Relaxed structures from a DFT study of the MnP-type NiSi(010) / 4 atomic planes of bcc Mo(110) / MnP-type NiSi(010) junction

They can include metastable forms and reference structures, such as a clean host or a free molecule. Learned potentials proposed many of the starting structures, and made any amorphous part.

The stack (52 Mo, 85 Ni and 85 Si atoms), relaxed in r2SCAN under constraints:
222
Lattice="7.6123 0 0 -2.7286 11.4731 0 0 0 45" pbc="T T F"
Si 3.226 0.163 6.5
Ni -0.217 1.71 6.5
Ni 5.172 3.16 6.5
Si 2.921 3.383 6.5
Si -0.221 3.987 6.5
Ni 3.948 5.534 6.5
Ni 1.725 6.984 6.5
Si -0.526 7.207 6.5
Si 3.944 7.812 6.5
Ni 0.501 9.359 6.5
Ni -1.722 10.809 6.5
Si 3.64 11.032 6.5
Si 1.32 0.932 8.147
Si 5.79 1.537 8.147
Ni 3.539 1.76 8.147
Ni 1.317 3.21 8.147
Si 5.486 4.757 8.147
Si 2.343 5.361 8.147
Ni 0.092 5.584 8.147
Ni 5.482 7.034 8.147
Si 2.039 8.581 8.147
Si -1.104 9.185 8.147
Ni 4.258 9.408 8.147
Ni 2.035 10.858 8.147
Si 3.226 0.163 9.793
Ni -0.217 1.71 9.793
Ni 5.172 3.16 9.793
Si 2.921 3.383 9.793
Si -0.221 3.987 9.793
Ni 3.948 5.534 9.793
Ni 1.725 6.984 9.793
Si -0.526 7.207 9.793
Si 3.944 7.812 9.793
Ni 0.501 9.359 9.793
Ni -1.722 10.809 9.793
Si 3.64 11.032 9.793
Si 1.322 0.937 11.434
Si 5.797 1.527 11.433
Ni 3.538 1.761 11.437
Ni 1.305 3.213 11.444
Si 5.501 4.748 11.428
Si 2.325 5.352 11.422
Ni 0.083 5.585 11.435
Ni 5.481 7.036 11.423
Si 2.054 8.582 11.429
Si -1.113 9.18 11.429
Ni 2.034 10.871 11.428
Ni 4.252 9.412 11.452
Ni 3.949 5.52 13.023
Ni 0.52 9.382 13.034
Si 3.231 0.182 13.107
Ni -0.218 1.708 13.091
Ni 5.167 3.127 13.063
Si 2.917 3.353 13.09
Si -0.22 3.991 13.112
Ni 1.718 6.985 13.068
Si -0.527 7.213 13.092
Si 3.973 7.792 13.112
Ni -1.725 10.829 13.07
Si 3.616 11.064 13.102
Si 5.446 4.739 14.626
Si 2.29 5.311 14.608
Si 2.024 8.615 14.644
Ni 5.538 7.082 14.747
Si -1.067 9.228 14.686
Ni 4.264 9.451 14.653
Si 1.308 0.909 14.776
Si 5.823 1.566 14.792
Ni 3.535 1.756 14.765
Ni 1.333 3.202 14.753
Ni 0.046 5.564 14.78
Ni 2.022 10.903 14.78
Ni 1.736 6.949 16.169
Ni -0.128 1.731 16.409
Ni 5.2 3.088 16.371
Ni 0.446 9.424 16.37
Ni -1.797 10.744 16.364
Si 3.139 0.261 16.495
Si 3.538 5.661 16.537
Si 3.499 11.213 16.529
Si 2.914 3.195 16.55
Si 0.133 4.053 16.56
Si -0.39 7.265 16.587
Si 4.984 8.447 16.612
Ni 5.777 5.476 16.69
Ni 2.817 9.058 16.707
Mo 4.089 1.813 18.558
Mo 1.526 2.74 18.626
Mo 1.514 5.378 18.587
Mo 3.998 7.131 18.603
Mo 1.449 8.006 18.613
Mo -1.067 8.919 18.625
Mo 1.475 10.661 18.613
Mo 1.618 0.104 18.694
Mo 6.675 0.977 18.72
Mo 6.564 3.589 18.675
Mo 4.079 4.444 18.653
Mo 4.045 9.827 18.724
Mo -1.001 6.258 18.862
Mo 5.409 0.082 20.919
Mo 2.863 0.97 20.888
Mo 0.294 1.861 20.942
Mo 5.363 2.717 20.922
Mo 2.812 3.595 20.901
Mo 0.276 4.483 20.936
Mo 5.316 5.361 20.946
Mo 2.778 6.25 20.868
Mo 5.279 8.038 20.935
Mo 2.737 8.903 20.891
Mo 0.191 9.791 20.902
Mo 0.23 7.155 20.951
Mo -2.355 10.682 20.951
Mo 1.477 8.019 23.144
Mo 1.423 10.67 23.146
Mo 1.593 0.077 23.169
Mo 6.661 0.962 23.217
Mo 4.125 1.843 23.183
Mo 1.573 2.726 23.165
Mo 6.614 3.618 23.209
Mo 4.083 4.491 23.19
Mo 1.533 5.372 23.166
Mo -1.027 6.265 23.203
Mo 4.029 7.144 23.169
Mo -1.081 8.904 23.208
Mo 3.984 9.798 23.205
Mo 2.714 8.879 25.349
Mo 2.786 0.945 25.382
Mo 0.297 1.884 25.39
Mo 0.359 4.514 25.413
Mo 5.366 5.415 25.428
Mo 2.803 6.272 25.375
Mo 0.191 9.789 25.359
Mo 5.343 0.079 25.48
Mo 5.41 2.745 25.505
Mo 2.892 3.603 25.462
Mo 0.228 7.141 25.511
Mo 5.299 8.07 25.494
Mo -2.414 10.717 25.551
Si 6.426 1.128 27.509
Si -0.525 5.601 27.548
Si -0.71 8.754 27.496
Si 3.888 9.402 27.495
Si 3.234 1.844 27.604
Ni -0.378 3.295 27.638
Si 2.633 4.931 27.608
Ni 3.77 7.071 27.582
Ni 1.583 8.553 27.609
Ni 0.456 10.937 27.645
Ni 1.06 0.87 27.678
Ni 4.91 4.648 27.753
Ni 4.691 0.943 29.202
Si 1.193 2.524 29.199
Si 5.649 3.053 29.216
Si 5.29 6.343 29.186
Si 2.153 6.925 29.171
Ni -0.101 7.159 29.2
Ni 5.344 8.612 29.199
Si 1.955 10.135 29.187
Si -1.187 10.713 29.199
Ni 4.163 10.96 29.189
Ni 3.387 3.338 29.307
Ni 1.097 4.794 29.261
Ni 0.889 0.886 30.836
Ni 5.014 4.73 30.836
Ni 3.781 7.103 30.846
Ni 1.591 8.55 30.844
Si 3.814 9.381 30.843
Si 6.255 1.116 30.853
Si 3.102 1.7 30.859
Ni -0.355 3.276 30.863
Si 2.751 4.978 30.857
Si -0.407 5.569 30.86
Si -0.665 8.766 30.851
Ni 0.388 10.903 30.856
Ni 4.631 0.942 32.496
Si 1.18 2.488 32.483
Si 5.646 3.1 32.486
Ni 3.396 3.324 32.485
Ni 1.165 4.776 32.498
Si 5.33 6.319 32.485
Si 2.192 6.929 32.496
Ni -0.059 7.152 32.501
Ni 5.337 8.599 32.495
Si 1.912 10.138 32.492
Si -1.238 10.747 32.486
Ni 4.125 10.97 32.495
Ni 0.866 0.896 34.133
Si 6.228 1.119 34.133
Si 3.085 1.724 34.133
Ni -0.358 3.27 34.133
Ni 5.032 4.72 34.133
Si 2.781 4.943 34.133
Si -0.362 5.548 34.133
Ni 3.808 7.095 34.133
Ni 1.585 8.545 34.133
Si -0.666 8.768 34.133
Si 3.804 9.372 34.133
Ni 0.361 10.919 34.133
Ni 4.623 0.946 35.779
Si 1.18 2.493 35.779
Si 5.65 3.097 35.779
Ni 3.399 3.32 35.779
Ni 1.176 4.77 35.779
Si 5.345 6.317 35.779
Si 2.203 6.922 35.779
Ni -0.048 7.145 35.779
Ni 5.342 8.595 35.779
Si 1.898 10.141 35.779
Si -1.244 10.746 35.779
Ni 4.117 10.969 35.779
Ni 0.866 0.896 37.426
Si 6.228 1.119 37.426
Si 3.085 1.724 37.426
Ni -0.358 3.27 37.426
Ni 5.032 4.72 37.426
Si 2.781 4.943 37.426
Si -0.362 5.548 37.426
Ni 3.808 7.095 37.426
Ni 1.585 8.545 37.426
Si -0.666 8.768 37.426
Si 3.804 9.372 37.426
Ni 0.361 10.919 37.426

The stack (52 Mo, 88 Ni and 88 Si atoms), relaxed in r2SCAN under constraints:
228
Lattice="7.6123 0 0 -2.7286 11.4731 0 0 0 45" pbc="T T F"
Si 5.133 0.57 6.5
Ni 1.69 2.117 6.5
Ni -0.533 3.567 6.5
Si 4.828 3.79 6.5
Si 1.686 4.394 6.5
Ni 5.855 5.941 6.5
Ni 3.632 7.391 6.5
Si 1.381 7.614 6.5
Si -1.761 8.219 6.5
Ni 2.408 9.765 6.5
Ni 0.185 11.215 6.5
Si -2.066 11.438 6.5
Si 3.227 1.339 8.147
Si 0.085 1.944 8.147
Ni 5.446 2.167 8.147
Ni 3.224 3.616 8.147
Si -0.22 5.163 8.147
Si 4.25 5.768 8.147
Ni 1.999 5.991 8.147
Ni -0.223 7.441 8.147
Si 3.946 8.988 8.147
Si 0.803 9.592 8.147
Ni -1.448 9.815 8.147
Ni 3.942 11.265 8.147
Si 5.133 0.57 9.793
Ni 1.69 2.117 9.793
Ni -0.533 3.567 9.793
Si 4.828 3.79 9.793
Si 1.686 4.394 9.793
Ni 5.855 5.941 9.793
Ni 3.632 7.391 9.793
Si 1.381 7.614 9.793
Si -1.761 8.219 9.793
Ni 2.408 9.765 9.793
Ni 0.185 11.215 9.793
Si -2.066 11.438 9.793
Si 3.24 1.335 11.428
Si 0.087 1.928 11.424
Ni 5.445 2.166 11.445
Ni 3.218 3.62 11.436
Si -0.201 5.168 11.424
Si 4.228 5.768 11.421
Ni 1.985 6.003 11.437
Ni -0.231 7.454 11.437
Si 3.962 8.984 11.434
Si 0.792 9.573 11.426
Ni 3.942 11.27 11.429
Ni -1.459 9.818 11.451
Ni 5.853 5.96 13.024
Ni 2.42 9.757 13.042
Ni 0.173 11.195 13.046
Si 5.137 0.535 13.094
Ni 1.714 2.123 13.054
Ni -0.525 3.549 13.058
Si 4.827 3.773 13.1
Si 1.715 4.409 13.116
Ni 3.609 7.412 13.082
Si -1.73 8.231 13.146
Si -2.09 11.457 13.119
Si 1.334 7.601 13.154
Si -0.224 5.219 14.556
Si 4.256 5.776 14.614
Si 3.179 1.293 14.72
Si 0.149 2.024 14.685
Ni 5.404 2.12 14.669
Si 3.959 9.015 14.696
Si 0.835 9.589 14.698
Ni -1.437 9.878 14.733
Ni 3.244 3.63 14.769
Ni 1.975 5.987 14.752
Ni 3.98 11.306 14.849
Ni -0.256 7.513 14.917
Ni 3.638 7.325 16.178
Ni 2.399 9.716 16.341
Ni 0.148 11.13 16.347
Si 5.017 0.419 16.462
Ni 1.892 2.189 16.471
Si 0.697 0.117 16.598
Ni 6.827 1.777 16.679
Si 4.285 2.684 16.678
Si 6.571 3.978 16.736
Si 2.161 4.556 16.686
Ni 4.41 4.933 16.708
Ni 0.238 5.783 16.663
Si 5.757 6.817 16.652
Si 1.56 7.666 16.755
Si -0.68 8.988 16.814
Ni 4.738 9.479 16.829
Mo 3.469 0.868 18.685
Mo 3.318 11.388 18.726
Mo 0.853 1.688 18.835
Mo 3.329 3.514 18.844
Mo 0.773 4.334 18.832
Mo 3.292 6.153 18.826
Mo 3.262 8.728 18.775
Mo 0.795 9.643 18.754
Mo 5.912 2.635 18.918
Mo 5.867 5.308 18.873
Mo -1.811 7.932 18.91
Mo -1.734 10.55 18.89
Mo 0.726 6.986 18.989
Mo 2.009 10.533 21.027
Mo 7.231 0.821 21.072
Mo 4.675 1.705 21.058
Mo 2.11 2.589 21.086
Mo -0.443 3.478 21.11
Mo 4.597 4.379 21.126
Mo 2.054 5.241 21.109
Mo 4.547 7.012 21.126
Mo 2.015 7.9 21.116
Mo -0.532 8.79 21.125
Mo 4.534 9.66 21.095
Mo -0.527 11.432 21.08
Mo -0.505 6.128 21.171
Mo 3.432 0.834 23.293
Mo 5.943 2.584 23.338
Mo 0.73 9.646 23.339
Mo -1.817 10.535 23.348
Mo 3.264 11.423 23.339
Mo 0.873 1.721 23.355
Mo 3.371 3.484 23.354
Mo 0.817 4.373 23.378
Mo 5.865 5.257 23.406
Mo 3.309 6.141 23.392
Mo 0.725 7.003 23.384
Mo -1.81 7.902 23.437
Mo 3.276 8.775 23.369
Mo 4.627 4.328 25.546
Mo -0.527 11.449 25.475
Mo 7.248 0.81 25.638
Mo 4.672 1.654 25.59
Mo 2.153 2.628 25.63
Mo -0.402 3.449 25.621
Mo 2.074 5.274 25.629
Mo 1.933 7.885 25.573
Mo 2.01 10.504 25.555
Mo 4.492 7.048 25.737
Mo -0.596 8.792 25.71
Mo 4.549 9.707 25.689
Mo -0.543 6.095 25.78
Ni 3.072 8.951 27.635
Si 0.878 9.448 27.65
Si 3.966 2.983 27.726
Si -1.365 10.771 27.708
Si 4.775 0.149 27.813
Ni 2.683 1.181 27.801
Ni 6.127 2.029 27.755
Si 0.764 2.411 27.778
Si 6.251 4.279 27.785
Ni 3.71 5.184 27.785
Si 2.225 6.843 27.866
Ni 1.03 4.776 27.994
Si 5.519 6.545 28.003
Ni 0.047 7.307 28.118
Ni 5.41 8.721 28.123
Ni 4.167 11.11 28.282
Ni 0.45 10.924 29.547
Ni 3.827 7.131 29.614
Ni 0.946 0.976 29.712
Ni -0.322 3.333 29.695
Si -0.257 5.67 29.745
Ni 1.632 8.559 29.732
Si 6.278 1.186 29.849
Ni 5.131 4.844 29.796
Si 2.774 4.94 29.779
Si -0.64 8.849 29.767
Si 3.848 9.422 29.768
Si 3.146 1.745 29.908
Si 1.207 2.554 31.348
Si 2.285 6.979 31.345
Si 1.925 10.205 31.318
Si -1.14 10.836 31.31
Ni 4.683 1.003 31.44
Si 5.708 3.19 31.364
Ni 3.448 3.414 31.405
Ni 1.209 4.84 31.41
Si 5.398 6.429 31.37
Ni 0.022 7.241 31.419
Ni 5.387 8.68 31.422
Ni 4.198 11.024 31.383
Ni 0.938 0.96 33.027
Si 6.307 1.195 33.043
Si 3.124 1.795 33.04
Ni -0.295 3.343 33.028
Ni 5.09 4.797 33.019
Si 2.836 5.035 33.04
Si -0.317 5.628 33.036
Ni 3.865 7.166 33.036
Ni 1.654 8.618 33.014
Si -0.597 8.863 33.038
Si 3.845 9.452 33.03
Ni 0.425 10.982 33.027
Ni 4.681 1.021 34.671
Si 1.237 2.568 34.671
Si 5.707 3.173 34.671
Ni 3.457 3.396 34.671
Ni 1.234 4.846 34.671
Si 5.403 6.393 34.671
Si 2.26 6.997 34.671
Ni 0.01 7.22 34.671
Ni 5.399 8.67 34.671
Si 1.956 10.217 34.671
Si -1.187 10.821 34.671
Ni 4.175 11.044 34.671
Ni 0.924 0.972 36.318
Si 6.285 1.195 36.318
Si 3.143 1.799 36.318
Ni -0.3 3.346 36.318
Ni 5.089 4.796 36.318
Si 2.838 5.019 36.318
Si -0.304 5.623 36.318
Ni 3.865 7.17 36.318
Ni 1.642 8.62 36.318
Si -0.609 8.843 36.318
Si 3.861 9.448 36.318
Ni 0.418 10.995 36.318
Ni 4.681 1.021 37.964
Si 1.237 2.568 37.964
Si 5.707 3.173 37.964
Ni 3.457 3.396 37.964
Ni 1.234 4.846 37.964
Si 5.403 6.393 37.964
Si 2.26 6.997 37.964
Ni 0.01 7.22 37.964
Ni 5.399 8.67 37.964
Si 1.956 10.217 37.964
Si -1.187 10.821 37.964
Ni 4.175 11.044 37.964

The stack (52 Mo, 84 Ni and 84 Si atoms), relaxed in r2SCAN under constraints:
220
Lattice="7.6123 0 0 -2.7286 11.4731 0 0 0 45" pbc="T T F"
Si 1.611 0.171 6.5
Si 6.081 0.776 6.5
Ni 2.638 2.323 6.5
Ni 0.415 3.773 6.5
Si 5.777 3.996 6.5
Si 2.634 4.6 6.5
Ni -0.809 6.147 6.5
Ni 4.58 7.597 6.5
Si 2.33 7.82 6.5
Si -0.813 8.424 6.5
Ni 3.356 9.971 6.5
Ni 1.133 11.421 6.5
Si 4.176 1.545 8.147
Si 1.033 2.149 8.147
Ni 6.395 2.372 8.147
Ni 4.172 3.822 8.147
Si 0.729 5.369 8.147
Si 5.199 5.974 8.147
Ni 2.948 6.197 8.147
Ni 0.725 7.647 8.147
Si 4.894 9.194 8.147
Si 1.752 9.798 8.147
Ni -0.499 10.021 8.147
Ni -2.722 11.471 8.147
Si 1.611 0.171 9.793
Si 6.081 0.776 9.793
Ni 2.638 2.323 9.793
Ni 0.415 3.773 9.793
Si 5.777 3.996 9.793
Si 2.634 4.6 9.793
Ni -0.809 6.147 9.793
Ni 4.58 7.597 9.793
Si 2.33 7.82 9.793
Si -0.813 8.424 9.793
Ni 3.356 9.971 9.793
Ni 1.133 11.421 9.793
Si 4.179 1.54 11.443
Si 1.029 2.153 11.441
Ni 6.392 2.376 11.443
Ni 4.162 3.828 11.429
Si 0.714 5.369 11.443
Si 5.188 5.98 11.431
Ni 2.937 6.204 11.427
Ni 0.72 7.651 11.432
Si 4.907 9.19 11.435
Si 1.758 9.799 11.441
Ni -0.492 10.022 11.431
Ni -2.714 11.467 11.431
Si 1.64 0.168 13.073
Si 6.098 0.752 13.07
Ni 2.644 2.328 13.059
Ni 0.399 3.782 13.096
Si 5.747 4.028 13.072
Si 2.592 4.62 13.068
Ni -0.835 6.155 13.08
Ni 4.586 7.602 13.084
Si 2.329 7.819 13.076
Si -0.804 8.433 13.084
Ni 3.383 9.955 13.071
Ni 1.157 11.412 13.09
Ni 6.385 2.386 14.627
Si 4.189 1.575 14.732
Si 1.04 2.103 14.708
Ni 4.096 3.845 14.671
Si 0.674 5.399 14.742
Ni 2.895 6.212 14.723
Ni 0.724 7.667 14.729
Si 4.947 9.187 14.741
Si 1.808 9.768 14.731
Ni -0.454 10.012 14.737
Ni -2.65 11.467 14.727
Si 5.149 5.978 14.758
Ni 0.303 3.699 16.164
Si 6.242 0.888 16.329
Ni 2.618 2.346 16.296
Si 5.645 3.99 16.318
Ni 4.573 7.604 16.32
Ni 3.451 9.986 16.287
Ni 1.33 11.398 16.259
Si 1.81 0.179 16.419
Si 2.474 4.655 16.378
Ni -0.848 6.126 16.352
Si 2.277 7.799 16.432
Si -0.733 8.458 16.433
Mo 0.766 1.804 18.419
Mo 3.194 6.2 18.427
Mo 0.657 7.131 18.436
Mo 0.552 9.779 18.387
Mo -2.026 10.621 18.448
Mo 5.756 0.01 18.547
Mo 3.264 0.944 18.543
Mo 5.855 2.665 18.472
Mo 3.32 3.572 18.524
Mo 0.724 4.477 18.496
Mo 5.768 5.335 18.557
Mo 5.687 7.943 18.575
Mo 3.161 8.851 18.567
Mo 2.015 0.032 20.718
Mo 1.973 2.686 20.728
Mo -0.554 3.552 20.725
Mo 1.938 5.333 20.735
Mo 1.885 7.973 20.729
Mo -0.666 8.862 20.736
Mo 1.828 10.613 20.75
Mo 7.096 0.905 20.753
Mo 4.543 1.792 20.763
Mo 4.505 4.433 20.763
Mo -0.608 6.21 20.756
Mo 4.444 7.087 20.768
Mo 4.392 9.736 20.767
Mo 5.836 0.026 23.017
Mo 3.278 0.915 22.989
Mo 0.72 1.798 23.017
Mo 5.806 2.667 23.025
Mo 3.245 3.557 22.993
Mo 0.693 4.442 23.018
Mo 5.755 5.314 23.001
Mo 3.184 6.203 22.979
Mo 0.629 7.088 23.02
Mo 5.7 7.974 23.028
Mo 3.134 8.851 22.99
Mo 0.568 9.732 22.993
Mo -1.968 10.616 23.041
Mo 2.006 0.062 25.213
Mo 2.072 2.689 25.242
Mo -0.527 3.586 25.242
Mo 4.517 4.444 25.202
Mo 4.425 7.05 25.172
Mo 1.9 7.963 25.189
Mo 1.763 10.593 25.208
Mo 7.123 0.92 25.334
Mo 4.601 1.775 25.286
Mo 1.938 5.318 25.331
Mo -0.6 6.246 25.313
Mo 4.332 9.728 25.297
Mo -0.707 8.893 25.378
Si 0.995 6.925 27.32
Si 5.597 7.576 27.321
Si -2.21 10.782 27.333
Si 4.932 0.021 27.432
Si 4.322 3.102 27.43
Si 1.177 3.785 27.37
Ni 5.469 5.247 27.407
Ni 3.291 6.732 27.429
Ni 1.315 1.478 27.461
Ni 2.158 9.112 27.47
Ni 0.036 10.518 27.501
Ni 6.605 2.833 27.569
Si 2.889 0.702 29.02
Si -0.267 1.238 29.04
Si -0.624 4.52 29.013
Si 3.853 5.104 28.997
Ni 1.6 5.337 29.03
Ni -0.565 6.79 29.026
Si 3.658 8.313 29.012
Si 0.516 8.89 29.025
Ni -1.746 9.139 29.013
Ni 3.666 10.595 29.027
Ni 5.085 1.519 29.131
Ni 2.794 2.973 29.087
Ni 1.344 1.455 30.689
Ni 6.713 2.909 30.665
Si 4.449 3.157 30.684
Si 1.292 3.748 30.689
Ni 5.481 5.282 30.673
Ni 3.293 6.73 30.672
Si 1.037 6.946 30.68
Si 5.516 7.561 30.669
Ni 2.09 9.082 30.682
Ni -0.14 10.539 30.662
Si -2.386 10.769 30.678
Si 2.074 11.353 30.684
Si 2.88 0.668 32.31
Si -0.267 1.279 32.313
Ni 5.095 1.503 32.312
Ni 2.865 2.955 32.326
Si -0.583 4.499 32.313
Si 3.892 5.108 32.323
Ni 1.641 5.332 32.328
Ni -0.575 6.779 32.322
Si 3.612 8.318 32.319
Si 0.463 8.927 32.312
Ni -1.787 9.15 32.323
Ni 3.602 10.595 32.322
Ni 1.342 1.451 33.961
Ni 6.731 2.901 33.961
Si 4.48 3.124 33.961
Si 1.338 3.728 33.961
Ni 5.507 5.275 33.961
Ni 3.284 6.725 33.961
Si 1.033 6.948 33.961
Si 5.503 7.552 33.961
Ni 2.06 9.099 33.961
Ni -0.163 10.549 33.961
Si -2.414 10.772 33.961
Si 2.056 11.377 33.961
Si 2.879 0.673 35.608
Si -0.263 1.277 35.608
Ni 5.099 1.5 35.608
Ni 2.876 2.95 35.608
Si -0.568 4.497 35.608
Si 3.902 5.102 35.608
Ni 1.652 5.325 35.608
Ni -0.571 6.775 35.608
Si 3.598 8.322 35.608
Si 0.455 8.926 35.608
Ni -1.795 9.149 35.608
Ni 3.594 10.599 35.608
Ni 1.342 1.451 37.254
Ni 6.731 2.901 37.254
Si 4.48 3.124 37.254
Si 1.338 3.728 37.254
Ni 5.507 5.275 37.254
Ni 3.284 6.725 37.254
Si 1.033 6.948 37.254
Si 5.503 7.552 37.254
Ni 2.06 9.099 37.254
Ni -0.163 10.549 37.254
Si -2.414 10.772 37.254
Si 2.056 11.377 37.254

One of the parted halves (52 Mo, 43 Ni and 43 Si atoms), relaxed in r2SCAN with the first 36 atoms held:
138
Lattice="7.6123 0 0 -2.7286 11.4731 0 0 0 45" pbc="T T F"
Si 3.226 0.163 6.5
Ni -0.217 1.71 6.5
Ni 5.172 3.16 6.5
Si 2.921 3.383 6.5
Si -0.221 3.987 6.5
Ni 3.948 5.534 6.5
Ni 1.725 6.984 6.5
Si -0.526 7.207 6.5
Si 3.944 7.812 6.5
Ni 0.501 9.359 6.5
Ni -1.722 10.809 6.5
Si 3.64 11.032 6.5
Si 1.32 0.932 8.147
Si 5.79 1.537 8.147
Ni 3.539 1.76 8.147
Ni 1.317 3.21 8.147
Si 5.486 4.757 8.147
Si 2.343 5.361 8.147
Ni 0.092 5.584 8.147
Ni 5.482 7.034 8.147
Si 2.039 8.581 8.147
Si -1.104 9.185 8.147
Ni 4.258 9.408 8.147
Ni 2.035 10.858 8.147
Si 3.226 0.163 9.793
Ni -0.217 1.71 9.793
Ni 5.172 3.16 9.793
Si 2.921 3.383 9.793
Si -0.221 3.987 9.793
Ni 3.948 5.534 9.793
Ni 1.725 6.984 9.793
Si -0.526 7.207 9.793
Si 3.944 7.812 9.793
Ni 0.501 9.359 9.793
Ni -1.722 10.809 9.793
Si 3.64 11.032 9.793
Si 1.321 0.938 11.435
Si 5.796 1.528 11.434
Ni 3.537 1.761 11.438
Ni 1.305 3.213 11.445
Si 5.5 4.748 11.429
Si 2.325 5.352 11.423
Ni 0.082 5.585 11.435
Ni 5.481 7.036 11.424
Si 2.054 8.583 11.429
Si -1.113 9.181 11.431
Ni 2.034 10.872 11.429
Ni 4.252 9.412 11.453
Ni 3.949 5.521 13.025
Ni 0.519 9.383 13.037
Si 3.231 0.183 13.108
Ni -0.219 1.709 13.093
Ni 5.167 3.128 13.066
Si 2.916 3.355 13.092
Si -0.221 3.993 13.114
Ni 1.717 6.987 13.068
Si -0.529 7.213 13.093
Si 3.974 7.793 13.114
Ni -1.726 10.832 13.074
Si 3.615 11.065 13.103
Si 5.445 4.741 14.631
Si 2.288 5.315 14.607
Si 2.018 8.612 14.649
Si -1.068 9.231 14.689
Ni 4.263 9.452 14.653
Si 1.306 0.913 14.779
Si 5.822 1.57 14.797
Ni 3.535 1.757 14.764
Ni 1.331 3.205 14.756
Ni 0.046 5.566 14.782
Ni 5.539 7.086 14.751
Ni 2.022 10.902 14.781
Ni 1.741 6.945 16.182
Ni -0.13 1.736 16.418
Ni 5.203 3.091 16.377
Ni 0.439 9.433 16.378
Ni -1.8 10.75 16.369
Si 3.142 0.268 16.495
Si 3.537 5.646 16.536
Si 3.497 11.216 16.531
Si 2.913 3.183 16.555
Si 0.134 4.059 16.565
Si -0.389 7.268 16.592
Si 4.978 8.456 16.615
Ni 5.777 5.481 16.694
Ni 2.809 9.066 16.707
Mo 4.078 1.816 18.571
Mo 1.518 2.751 18.636
Mo 1.505 5.388 18.6
Mo 3.987 7.133 18.597
Mo 1.442 8.012 18.614
Mo -1.074 8.922 18.631
Mo 1.466 10.664 18.615
Mo 1.613 0.107 18.692
Mo 6.668 0.984 18.722
Mo 6.556 3.597 18.68
Mo 4.068 4.449 18.659
Mo 4.032 9.833 18.729
Mo -1.013 6.263 18.865
Mo 5.401 0.087 20.923
Mo 2.858 0.974 20.897
Mo 0.289 1.861 20.94
Mo 5.355 2.723 20.92
Mo 2.799 3.601 20.907
Mo 0.265 4.487 20.938
Mo 5.303 5.37 20.948
Mo 2.763 6.263 20.871
Mo 5.269 8.038 20.931
Mo 2.727 8.909 20.895
Mo 0.184 9.794 20.906
Mo -2.357 10.685 20.944
Mo 0.225 7.16 20.95
Mo 1.601 0.084 23.185
Mo 6.66 0.964 23.196
Mo 4.106 1.851 23.191
Mo 1.557 2.728 23.191
Mo 6.613 3.614 23.201
Mo 4.06 4.5 23.181
Mo 1.513 5.376 23.191
Mo -1.04 6.263 23.202
Mo 4.016 7.147 23.185
Mo 1.471 8.024 23.176
Mo -1.082 8.91 23.202
Mo 3.975 9.793 23.194
Mo 1.426 10.676 23.174
Mo 5.405 0.079 25.375
Mo 2.863 0.968 25.37
Mo 0.305 1.849 25.374
Mo 5.361 2.733 25.375
Mo 2.814 3.613 25.377
Mo 0.262 4.497 25.377
Mo 5.314 5.38 25.375
Mo 2.765 6.264 25.371
Mo 0.218 7.145 25.377
Mo 5.269 8.029 25.376
Mo 2.722 8.91 25.372
Mo 0.168 9.792 25.369
Mo -2.38 10.677 25.376

One of the parted halves (42 Ni and 42 Si atoms), relaxed in r2SCAN with the first 36 atoms held:
84
Lattice="7.6123 0 0 -2.7286 11.4731 0 0 0 45" pbc="T T F"
Ni 0.554 0.8 34.313
Si 5.915 1.023 34.313
Si 2.773 1.627 34.313
Ni -0.67 3.174 34.313
Ni 4.719 4.624 34.313
Si 2.468 4.847 34.313
Si -0.674 5.451 34.313
Ni 3.495 6.998 34.313
Ni 1.272 8.448 34.313
Si -0.978 8.671 34.313
Si 3.491 9.276 34.313
Ni 0.048 10.823 34.313
Ni 4.311 0.849 35.959
Si 0.868 2.396 35.959
Si 5.338 3.001 35.959
Ni 3.087 3.224 35.959
Ni 0.864 4.674 35.959
Si 5.033 6.221 35.959
Si 1.891 6.825 35.959
Ni -0.36 7.048 35.959
Ni 5.029 8.498 35.959
Si 1.586 10.045 35.959
Si -1.556 10.65 35.959
Ni 3.805 10.873 35.959
Ni 0.554 0.8 37.606
Si 5.915 1.023 37.606
Si 2.773 1.627 37.606
Ni -0.67 3.174 37.606
Ni 4.719 4.624 37.606
Si 2.468 4.847 37.606
Si -0.674 5.451 37.606
Ni 3.495 6.998 37.606
Ni 1.272 8.448 37.606
Si -0.978 8.671 37.606
Si 3.491 9.276 37.606
Ni 0.048 10.823 37.606
Si 5.975 1.1 27.831
Si 2.695 1.564 27.837
Si 2.529 4.925 27.831
Si -0.751 5.387 27.838
Si -0.918 8.751 27.83
Si 3.413 9.213 27.837
Ni 0.575 0.788 27.929
Ni -0.663 3.147 27.921
Ni 4.74 4.612 27.932
Ni 3.502 6.972 27.921
Ni 1.293 8.437 27.931
Ni 0.055 10.797 27.92
Ni 4.318 0.854 29.399
Si 0.865 2.415 29.404
Si 5.317 3.001 29.404
Ni 3.078 3.216 29.393
Ni 0.872 4.677 29.399
Si 5.03 6.242 29.404
Si 1.869 6.826 29.404
Ni -0.369 7.041 29.392
Ni 5.037 8.503 29.398
Si 1.583 10.066 29.404
Si -1.577 10.651 29.404
Ni 3.796 10.865 29.392
Si 5.919 1.029 31.024
Si 2.765 1.626 31.023
Si 2.473 4.854 31.024
Si -0.682 5.45 31.022
Si -0.975 8.678 31.024
Si 3.483 9.275 31.023
Ni 0.553 0.798 31.066
Ni -0.67 3.176 31.067
Ni 4.718 4.623 31.064
Ni 3.495 7 31.067
Ni 1.271 8.447 31.065
Ni 0.048 10.824 31.068
Ni 4.307 0.859 32.671
Si 0.877 2.403 32.684
Si 5.329 2.993 32.685
Ni 3.079 3.229 32.672
Ni 0.86 4.683 32.67
Si 5.042 6.226 32.684
Si 1.882 6.818 32.685
Ni -0.368 7.053 32.672
Ni 5.026 8.507 32.67
Si 1.595 10.051 32.684
Si -1.565 10.642 32.685
Ni 3.797 10.878 32.671
